Relaxed crystal structures

HfZr2Sn4Sb2 (C2), relaxed in r2SCAN:
{"group": "C2", "cell": {"a": 5.547, "b": 9.644, "c": 7.617, "beta": 90.4}, "sites": [["Hf", "2a", 0, 0, 0], ["Zr", "4c", 0.2427, 0.2408, 0.6629], ["Sn", "2a", 0, 0.3306, 0], ["Sn", "2a", 0, 0.6678, 0], ["Sn", "4c", 0.245, 0.9076, 0.6702], ["Sb", "4c", 0.2457, 0.5742, 0.6681]]}

Zr3Pd4Sb4 (I-42m), relaxed in r2SCAN:
{"group": "I-42m", "cell": {"a": 6.349, "c": 12.519}, "sites": [["Zr", "2a", 0, 0, 0], ["Zr", "4d", 0, 0.5, 0.25], ["Pd", "8i", 0.2401, 0.2401, 0.1289], ["Sb", "4c", 0, 0.5, 0], ["Sb", "4e", 0, 0, 0.2605]]}

Zr3Pd4Sb4 (P-43m), relaxed in r2SCAN:
{"group": "P-43m", "cell": {"a": 6.323}, "sites": [["Zr", "3c", 0, 0.5, 0.5], ["Pd", "4e", 0.2569, 0.2569, 0.2569], ["Sb", "1b", 0.5, 0.5, 0.5], ["Sb", "3d", 0.5, 0, 0]]}

Zr3Pd4Sb4 (I-42m), relaxed in r2SCANh:
{"group": "I-42m", "cell": {"a": 6.33, "c": 12.484}, "sites": [["Zr", "2a", 0, 0, 0], ["Zr", "4d", 0, 0.5, 0.25], ["Pd", "8i", 0.2405, 0.2405, 0.1287], ["Sb", "4c", 0, 0.5, 0], ["Sb", "4e", 0, 0, 0.2601]]}

Zr2CuSb3 (P-4m2), relaxed in HSEsol:
{"group": "P-4m2", "cell": {"a": 3.88, "c": 8.52}, "sites": [["Zr", "2g", 0, 0.5, 0.2637], ["Cu", "1a", 0, 0, 0], ["Sb", "1b", 0.5, 0.5, 0], ["Sb", "2g", 0, 0.5, 0.6217]]}
